Relaxed surfaces of NiGeTeO6 (P42nm)

Miller indices refer to the conventional cell with roughly a = 4.6 Å, c = 9.0 Å. A slab's termination, or an adsorbate's site, needn't be the most stable one. Unless it was free, the lattice is the bulk crystal's, which may come from another functional.

A (110) slab (16 Ge, 16 Ni, 96 O and 16 Te atoms), relaxed in r2SCAN+U:
144
Lattice="8.9248 0 0 0 12.8666 0 0 0 26.5201" pbc="T T F"
O 1.595 3.217 7.125
O 4.488 3.215 7.056
O 7.384 3.216 7.061
O 4.488 9.648 7.056
O 7.384 9.649 7.061
O 1.595 9.651 7.125
Ge 2.982 3.216 8.152
Te 5.989 3.215 8.238
Ge 2.982 9.649 8.152
Te 5.989 9.649 8.238
O 2.925 1.229 8.29
O 6.066 1.202 8.296
Ni 0.046 3.216 8.285
O 2.925 5.201 8.294
O 6.066 5.229 8.296
O 6.066 7.636 8.296
O 2.925 7.662 8.29
Ni 0.046 9.649 8.285
O 2.925 11.635 8.294
O 6.066 11.662 8.296
O 8.889 1.188 8.359
O 8.89 5.242 8.363
O 8.889 7.622 8.359
O 8.89 11.676 8.363
Ni 4.492 -0.001 8.487
Ni 4.492 6.432 8.487
Te 1.497 -0.001 8.577
Ge 7.407 -0.001 8.636
Te 1.497 6.432 8.577
Ge 7.407 6.432 8.636
O 4.446 3.216 9.481
O 4.446 9.649 9.481
O 1.58 3.214 9.687
O 7.344 3.215 9.694
O 1.58 9.647 9.687
O 7.344 9.648 9.694
O 1.551 0.002 10.439
O 7.385 0.001 10.429
O 1.551 6.435 10.439
O 7.385 6.434 10.429
O 4.439 0 10.493
O 4.439 6.433 10.493
Ni 4.46 3.217 11.513
Ni 4.46 9.65 11.513
O 2.914 1.896 11.639
O 6.012 1.929 11.63
O 8.889 2.011 11.645
Te 1.491 3.216 11.578
Ge 7.413 3.217 11.556
O 8.89 4.422 11.644
O 2.914 4.538 11.636
O 6.012 4.505 11.628
O 2.914 8.329 11.639
O 6.012 8.362 11.63
O 8.889 8.445 11.645
Te 1.491 9.65 11.578
Ge 7.413 9.65 11.556
O 6.012 10.938 11.628
O 8.89 10.855 11.644
O 2.914 10.971 11.636
Ge 2.97 0 11.748
Te 5.937 0 11.73
Ge 2.97 6.433 11.748
Te 5.937 6.433 11.73
Ni 8.922 0 11.758
Ni 8.922 6.433 11.758
O 4.434 -0.001 12.927
O 4.434 6.433 12.927
O 1.572 -0.001 12.981
O 7.347 -0.001 13.013
O 1.572 6.433 12.981
O 7.347 6.433 13.013
O 1.572 3.217 13.54
O 7.347 3.218 13.508
O 1.572 9.651 13.54
O 7.347 9.651 13.508
O 4.434 3.218 13.593
O 4.434 9.651 13.593
Ge 2.97 3.217 14.773
Te 5.937 3.217 14.791
Ni 8.922 3.217 14.763
Ge 2.97 9.65 14.773
Te 5.937 9.65 14.791
Ni 8.922 9.65 14.763
Te 1.491 0 14.943
O 8.89 1.206 14.876
O 2.914 1.321 14.882
O 6.012 1.288 14.891
O 2.914 5.113 14.884
O 6.012 5.146 14.893
O 8.89 5.229 14.877
Te 1.491 6.434 14.943
O 8.89 7.639 14.876
O 6.012 7.722 14.891
O 2.914 7.755 14.882
O 2.914 11.546 14.884
O 6.012 11.579 14.893
O 8.89 11.662 14.877
Ni 4.46 0 15.007
Ge 7.412 0 14.964
Ni 4.46 6.434 15.007
Ge 7.412 6.434 14.964
O 4.439 3.217 16.027
O 4.439 9.65 16.027
O 1.551 3.216 16.082
O 7.385 3.216 16.092
O 1.551 9.65 16.082
O 7.385 9.649 16.092
O 1.58 0.002 16.833
O 7.344 0.002 16.826
O 1.58 6.435 16.833
O 7.344 6.436 16.827
O 4.446 0.001 17.039
O 4.446 6.434 17.039
Te 1.497 3.218 17.943
Ge 7.407 3.218 17.884
Te 1.497 9.651 17.943
Ge 7.407 9.651 17.884
Ni 4.492 3.218 18.033
Ni 4.492 9.651 18.033
Ni 0.046 0.001 18.235
O 2.924 1.987 18.229
O 6.066 2.015 18.225
O 8.89 2.028 18.16
O 2.925 4.448 18.228
O 6.066 4.422 18.224
O 8.889 4.408 18.158
Ni 0.046 6.435 18.235
O 2.924 8.421 18.229
O 6.066 8.448 18.225
O 8.89 8.462 18.16
O 8.889 10.841 18.158
O 2.925 10.881 18.228
O 6.066 10.855 18.224
Te 5.989 0.001 18.283
Te 5.989 6.435 18.283
Ge 2.983 0.001 18.369
Ge 2.983 6.434 18.369
O 1.595 0 19.396
O 1.595 6.433 19.396
O 4.488 0.002 19.465
O 7.385 0 19.459
O 4.488 6.435 19.465
O 7.385 6.433 19.459

A (110) slab (16 Ge, 16 Ni, 96 O and 16 Te atoms), relaxed in r2SCAN+U:
144
Lattice="8.9248 0 0 0 12.8666 0 0 0 27.79" pbc="T T F"
O 1.453 0.004 7.113
O 1.453 6.437 7.113
O 7.423 3.217 7.759
O 7.423 9.65 7.759
O 4.439 3.217 7.887
O 4.439 9.65 7.887
Te 1.46 0.001 8.887
Te 6.028 3.217 8.93
Te 1.46 6.435 8.887
Te 6.028 9.651 8.93
O 6.053 1.213 8.953
O 2.929 1.371 9.001
O 2.929 5.064 8.997
O 6.053 5.222 8.954
O 6.053 7.646 8.953
O 2.929 7.804 9.001
O 2.929 11.497 8.997
O 6.053 11.655 8.954
Ni 4.467 0 9.085
O 8.824 1.212 9.12
Ni 8.85 3.218 9.114
O 8.824 5.224 9.117
Ni 4.467 6.433 9.085
O 8.824 7.645 9.121
Ni 8.85 9.651 9.114
O 8.824 11.657 9.117
Ge 7.421 0.001 9.287
Ge 3.165 3.218 9.258
Ge 7.421 6.434 9.287
Ge 3.165 9.651 9.258
O 1.589 3.218 10.28
O 4.606 3.218 10.335
O 1.589 9.651 10.28
O 4.606 9.652 10.335
O 7.335 3.218 10.41
O 7.335 9.651 10.41
O 1.574 0 10.926
O 1.574 6.433 10.926
O 4.462 0 11.084
O 7.349 0 11.084
O 4.462 6.434 11.084
O 7.348 6.433 11.084
Ge 2.923 0 12.21
O 2.907 1.918 12.239
O 2.908 4.516 12.24
Ge 2.923 6.434 12.21
O 2.908 8.351 12.239
O 2.908 10.95 12.24
Ni 0.037 0 12.287
O 8.915 2.015 12.27
Te 1.496 3.217 12.275
Ni 4.479 3.217 12.313
Ge 7.417 3.217 12.274
O 8.915 4.419 12.273
Ni 0.037 6.434 12.287
O 8.915 8.448 12.27
Te 1.496 9.65 12.275
Ni 4.479 9.651 12.313
Ge 7.417 9.65 12.274
O 8.915 10.853 12.273
Te 5.931 0 12.368
O 6.022 1.929 12.353
O 6.022 4.505 12.353
Te 5.931 6.434 12.368
O 6.022 8.362 12.353
O 6.022 10.939 12.353
O 4.378 0.001 13.484
O 4.378 6.435 13.484
O 1.586 0.001 13.561
O 7.395 0.002 13.619
O 1.586 6.434 13.561
O 7.395 6.435 13.619
O 1.586 3.217 14.23
O 7.395 3.216 14.172
O 1.586 9.65 14.23
O 7.395 9.649 14.172
O 4.378 3.216 14.307
O 4.378 9.65 14.307
O 6.022 1.289 15.438
Te 5.931 3.217 15.423
O 6.022 5.146 15.438
O 6.022 7.722 15.438
Te 5.931 9.65 15.423
O 6.022 11.579 15.438
Te 1.496 0 15.516
Ni 4.479 0 15.478
Ge 7.417 0.001 15.517
O 8.915 1.203 15.521
Ni 0.037 3.217 15.504
O 8.915 5.232 15.518
Te 1.496 6.434 15.516
Ni 4.479 6.434 15.478
Ge 7.417 6.434 15.517
O 8.915 7.636 15.521
Ni 0.037 9.65 15.504
O 8.915 11.665 15.518
O 2.908 1.3 15.552
Ge 2.923 3.217 15.582
O 2.908 5.134 15.551
O 2.908 7.733 15.552
Ge 2.923 9.65 15.582
O 2.908 11.568 15.551
O 4.462 3.217 16.707
O 7.348 3.218 16.707
O 4.462 9.651 16.707
O 7.348 9.651 16.707
O 1.574 3.218 16.865
O 1.574 9.651 16.865
O 7.335 0 17.381
O 7.335 6.433 17.381
O 1.589 0 17.511
O 4.606 0 17.456
O 1.589 6.433 17.511
O 4.606 6.433 17.456
Ge 3.165 0 18.533
Ge 7.421 3.217 18.504
Ge 3.165 6.434 18.533
Ge 7.421 9.651 18.504
Ni 8.85 0.001 18.677
O 8.824 2.006 18.671
Ni 4.467 3.218 18.706
O 8.824 4.428 18.674
Ni 8.85 6.434 18.677
O 8.824 8.44 18.671
Ni 4.467 9.651 18.706
O 8.824 10.861 18.674
O 2.929 1.847 18.791
O 6.053 2.005 18.838
O 6.052 4.43 18.837
O 2.929 4.587 18.793
O 2.929 8.28 18.791
O 6.053 8.439 18.838
O 6.052 10.863 18.837
O 2.929 11.021 18.793
Te 6.028 0 18.861
Te 1.46 3.217 18.904
Te 6.028 6.434 18.861
Te 1.46 9.65 18.904
O 4.439 0.001 19.904
O 4.439 6.434 19.904
O 7.423 0.001 20.032
O 7.423 6.434 20.032
O 1.453 3.216 20.678
O 1.453 9.649 20.678

A (100) slab (8 Ge, 8 Ni, 48 O and 8 Te atoms), relaxed in r2SCAN+U:
72
Lattice="4.549 0 0 0 8.9248 0 0 0 32.0273" pbc="T T F"
O 2.886 2.845 6.95
O 2.826 6.134 6.995
O 3.172 0.026 7.161
Ni 2.245 4.53 7.962
Ge 2.461 7.438 8.039
Te 2.39 1.496 8.082
O 1.341 8.901 8.741
O 1.236 2.881 8.866
O 1.263 6.054 8.889
O 3.627 1.563 9.497
O 3.654 4.432 9.475
O 3.593 7.408 9.479
Ni 0.061 0.004 10.335
Ge 0.027 2.976 10.328
Te 0.011 5.949 10.309
O 0.972 1.574 11.19
O 0.878 4.431 11.152
O 0.966 7.365 11.234
O 3.249 2.908 11.702
O 3.218 6.021 11.711
O 3.174 8.904 11.768
Te 2.309 1.494 12.604
Ni 2.3 4.465 12.6
Ge 2.3 7.417 12.593
O 1.445 8.901 13.437
O 1.367 2.903 13.51
O 1.39 6.026 13.492
O 3.665 1.566 13.989
O 3.72 4.436 14.035
O 3.644 7.367 13.96
Ni 0.028 0.003 14.876
Ge 0.028 2.956 14.879
Te 0.027 5.956 14.873
O 0.883 4.437 15.717
O 0.94 1.566 15.771
O 0.958 7.368 15.788
O 3.233 2.906 16.24
O 3.214 6.028 16.257
O 3.157 8.9 16.31
Ge 2.302 7.419 17.148
Te 2.301 1.494 17.155
Ni 2.302 4.466 17.152
O 1.391 6.028 18.039
O 1.445 8.898 17.992
O 1.369 2.905 18.068
O 3.664 1.564 18.536
O 3.642 7.366 18.517
O 3.719 4.44 18.591
Ni 0.025 0.003 19.428
Ge 0.025 2.955 19.434
Te 0.034 5.957 19.424
O 0.944 1.559 20.316
O 0.899 4.442 20.259
O 0.975 7.371 20.325
O 3.24 2.903 20.794
O 3.247 6.037 20.838
O 3.153 8.894 20.876
Te 2.286 1.488 21.719
Ni 2.335 4.467 21.693
Ge 2.301 7.439 21.7
O 1.318 2.946 22.549
O 1.352 6.027 22.53
O 1.379 8.895 22.552
O 3.537 1.593 23.138
O 3.51 7.344 23.162
O 3.615 4.439 23.287
Te 0.115 5.96 23.945
Ge 0.186 2.976 23.988
Ni 4.52 0.068 24.066
O 0.898 4.49 24.867
O 0.552 1.673 25.032
O 0.612 7.309 25.077

A (210) slab (12 Ge, 12 Ni, 72 O and 12 Te atoms), relaxed in r2SCAN+U with the first 48 atoms held:
108
Lattice="8.9248 0 0 0 10.172 0 0 0 27.0999" pbc="T T F"
O 1.572 5.699 11.226
O 7.374 5.69 11.199
O 4.444 5.724 11.299
Te 1.5 9.155 11.42
Ni 4.473 9.155 11.42
Ge 7.425 9.155 11.42
O 4.444 2.414 11.541
O 1.572 2.438 11.614
O 7.374 2.447 11.641
O 2.912 7.917 11.832
O 6.035 7.944 11.823
O 8.906 8.017 11.799
Ni 0.011 6.103 12.437
Ge 2.963 6.103 12.437
Te 5.962 6.103 12.437
O 2.912 4.29 13.041
O 8.906 4.19 13.075
O 6.035 4.263 13.05
O 7.374 9.759 13.233
O 1.572 9.768 13.26
O 4.444 9.793 13.333
Te 1.5 3.052 13.454
Ni 4.473 3.052 13.454
Ge 7.425 3.052 13.454
O 1.572 6.507 13.648
O 4.444 6.483 13.575
O 7.374 6.516 13.675
O 8.906 1.914 13.833
O 2.912 1.814 13.867
O 6.035 1.84 13.858
Ni 0.011 0 14.471
Ge 2.963 0 14.471
Te 5.962 0 14.471
O 6.035 8.332 15.085
O 8.906 8.258 15.109
O 2.912 8.358 15.076
O 1.572 3.665 15.295
O 7.374 3.656 15.268
O 4.444 3.689 15.368
Te 1.5 7.12 15.488
Ni 4.473 7.12 15.488
Ge 7.425 7.12 15.488
O 4.444 0.379 15.609
O 1.572 0.404 15.682
O 7.374 0.413 15.709
O 2.912 5.882 15.901
O 6.035 5.909 15.892
O 8.906 5.982 15.868
O 4.506 7.854 7.129
O 7.331 8.223 7.092
O 1.682 8.17 7.185
Ge 3 8.005 8.266
Te 5.984 8.034 8.31
Ni 0.069 8.217 8.307
O 6.067 6.155 8.758
O 8.777 6.223 8.902
O 3.03 6.257 8.862
O 1.593 1.646 9.235
O 4.454 1.607 9.243
O 7.354 1.562 9.175
Ni 4.495 5.047 9.42
Te 1.487 5.092 9.391
O 4.467 8.557 9.445
Ge 7.422 5.089 9.524
O 6.055 3.884 9.613
O 1.595 8.542 9.609
O 7.35 8.55 9.605
O 2.952 3.806 9.679
O 8.833 3.911 9.716
Ni 0.02 1.987 10.336
Te 5.984 1.957 10.333
Ge 3.016 1.99 10.391
O 8.904 0.12 11.05
O 2.916 0.208 11.014
O 6.022 0.158 11.074
Ni 0.002 4.062 16.474
Ge 2.988 4.083 16.493
Te 5.959 4.091 16.52
O 2.987 2.3 17.145
O 8.79 2.174 17.172
O 6.044 2.268 17.247
O 1.597 7.726 17.312
O 7.377 7.749 17.286
Ge 7.407 0.955 17.408
O 4.492 7.787 17.413
Te 1.493 1.017 17.521
Ni 4.491 1.028 17.499
O 1.578 4.45 17.682
O 4.452 4.477 17.675
O 7.401 4.51 17.706
O 8.839 10.048 17.938
O 2.979 10.003 18.024
O 6.045 10.137 18.072
Ni 0.036 8.146 18.621
Ge 3.05 8.134 18.594
Te 6.011 8.146 18.678
O 6.056 6.297 19.229
O 2.87 6.36 19.303
O 8.912 6.236 19.365
Ge 7.403 4.946 19.505
Te 1.487 4.994 19.492
Ni 4.532 5.051 19.673
O 4.467 8.53 19.736
O 1.612 8.593 19.678
O 7.406 8.575 19.788
O 0.003 3.891 19.951
O 2.83 4.029 20.283
O 6.133 4.072 20.267

A (201) slab (20 Ge, 20 Ni, 120 O and 20 Te atoms), relaxed in r2SCAN+U with the first 74 atoms held:
180
Lattice="9.0981 0 0 0 18.4202 0 0 0 26.6183" pbc="T T F"
O 3.197 8.407 11.088
O 7.746 8.407 11.088
Ni 0 2.236 11.265
Ni 4.549 2.236 11.265
O 1.372 14.48 11.424
O 5.921 14.48 11.424
O 3.701 16.151 11.538
O 8.25 16.151 11.538
Te 2.275 10.003 11.633
Te 6.824 10.003 11.633
O 0.923 3.977 11.774
O 5.472 3.977 11.774
O 3.177 5.386 11.878
O 7.726 5.386 11.878
Ge 0 17.796 11.994
Ge 4.549 17.796 11.994
O 1.426 11.684 12.08
O 5.975 11.684 12.08
O 3.626 13.293 12.19
O 8.175 13.293 12.19
Ni 2.275 7.122 12.367
Ni 6.824 7.122 12.367
O 0.903 0.946 12.526
O 5.452 0.946 12.526
O 3.123 2.617 12.64
O 7.672 2.617 12.64
Te 0 14.889 12.735
Te 4.549 14.889 12.735
O 1.352 8.863 12.876
O 5.901 8.863 12.876
O 3.646 10.272 12.98
O 8.195 10.272 12.98
Ge 2.275 4.262 13.096
Ge 6.824 4.262 13.096
O 0.848 16.57 13.182
O 5.397 16.57 13.182
O 3.197 18.179 13.292
O 7.746 18.179 13.292
Ni 0 12.008 13.469
Ni 4.549 12.008 13.469
O 1.372 5.832 13.628
O 5.921 5.832 13.628
O 3.701 7.503 13.742
O 8.25 7.503 13.742
Te 2.275 1.355 13.837
Te 6.824 1.355 13.837
O 0.923 13.749 13.978
O 5.472 13.749 13.978
O 3.177 15.158 14.082
O 7.726 15.158 14.082
Ge 0 9.148 14.198
Ge 4.549 9.148 14.198
O 1.426 3.036 14.284
O 5.975 3.036 14.284
O 3.626 4.645 14.394
O 8.175 4.645 14.394
Ni 2.275 16.894 14.571
Ni 6.824 16.894 14.571
O 0.903 10.718 14.73
O 5.452 10.718 14.73
O 3.123 12.389 14.844
O 7.672 12.389 14.844
Te 0 6.241 14.939
Te 4.549 6.241 14.939
O 1.352 0.215 15.08
O 5.901 0.215 15.08
O 3.646 1.624 15.184
O 8.195 1.624 15.184
Ge 2.275 14.034 15.3
Ge 6.824 14.034 15.3
O 0.848 7.922 15.386
O 5.397 7.922 15.386
O 3.197 9.531 15.496
O 7.746 9.531 15.496
O 3.994 15.464 6.833
O 8.543 15.464 6.833
O 3.727 12.023 7.683
O 8.276 12.023 7.683
Ge 0.124 16.607 7.932
Ge 4.673 16.607 7.932
O 0.99 18.171 7.931
O 5.539 18.171 7.931
O 2.918 1.69 8.177
O 7.467 1.69 8.177
Te 4.515 13.618 8.271
Te 9.064 13.618 8.271
O 4.05 8.965 8.393
O 8.599 8.965 8.393
O 0.945 15.397 8.913
O 5.494 15.397 8.913
O 3.203 17.095 8.869
O 7.752 17.095 8.869
O 1.267 4.544 9.01
O 5.816 4.544 9.01
Ni 0.007 10.752 9.011
Ni 4.556 10.752 9.011
Ge 2.226 3.103 9.097
Ge 6.775 3.103 9.097
O 3.714 6.315 9.294
O 8.263 6.315 9.294
Te 2.239 0.234 9.36
Te 6.788 0.235 9.36
O 1.019 12.531 9.5
O 5.568 12.531 9.5
O 3.212 14.019 9.637
O 7.761 14.019 9.637
Ge 4.405 8.046 9.785
Ge 8.954 8.046 9.785
O 1.303 1.833 9.945
O 5.852 1.833 9.945
O 3.655 3.529 10.016
O 8.204 3.529 10.016
Ni 2.307 15.755 10.223
Ni 6.856 15.755 10.223
O 0.998 9.551 10.285
O 5.547 9.551 10.285
O 3.178 11.242 10.44
O 7.727 11.242 10.44
Te 0.026 5.188 10.515
Te 4.575 5.188 10.515
O 1.298 17.526 10.593
O 5.847 17.526 10.593
O 3.595 0.524 10.727
O 8.144 0.524 10.727
O 0.944 6.821 10.88
O 5.493 6.821 10.88
Ge 2.281 12.877 10.881
Ge 6.83 12.877 10.881
Ni 4.516 3.362 15.663
Ni 9.065 3.362 15.663
O 1.317 15.616 15.83
O 5.866 15.616 15.83
O 3.71 17.3 15.964
O 8.259 17.3 15.964
O 0.956 5.055 16.126
O 5.505 5.055 16.126
Te 2.281 11.112 16.103
Te 6.83 11.112 16.103
O 3.267 6.503 16.328
O 7.816 6.503 16.328
Ge 0.019 0.457 16.383
Ge 4.568 0.457 16.383
O 1.38 12.808 16.461
O 5.929 12.808 16.461
O 3.519 14.454 16.608
O 8.068 14.454 16.608
O 0.973 2.085 16.83
O 5.522 2.085 16.83
Ni 2.281 8.23 16.8
Ni 6.83 8.23 16.8
O 3.235 3.835 17.183
O 7.784 3.835 17.183
O 1.442 9.953 17.303
O 5.991 9.953 17.303
Te 4.524 16.011 17.258
Te 9.073 16.011 17.258
O 3.611 11.546 17.441
O 8.16 11.546 17.441
Ge 2.116 5.43 17.493
Ge 6.665 5.43 17.493
O 0.933 17.756 17.579
O 5.482 17.756 17.579
O 3.387 1.048 17.746
O 7.936 1.048 17.746
Ni 4.489 13.14 17.681
Ni 9.038 13.139 17.681
Te 2.183 2.539 18.178
Te 6.732 2.539 18.178
O 1.721 6.948 18.181
O 6.27 6.948 18.181
O 0.747 14.717 18.386
O 5.296 14.717 18.386
O 3.299 16.482 18.584
O 7.848 16.482 18.584
O 1.411 4.177 18.742
O 5.96 4.177 18.742
Ni 2.425 18.112 18.803
Ni 6.974 18.112 18.803
O 1.734 1.449 19.587
O 6.283 1.449 19.587
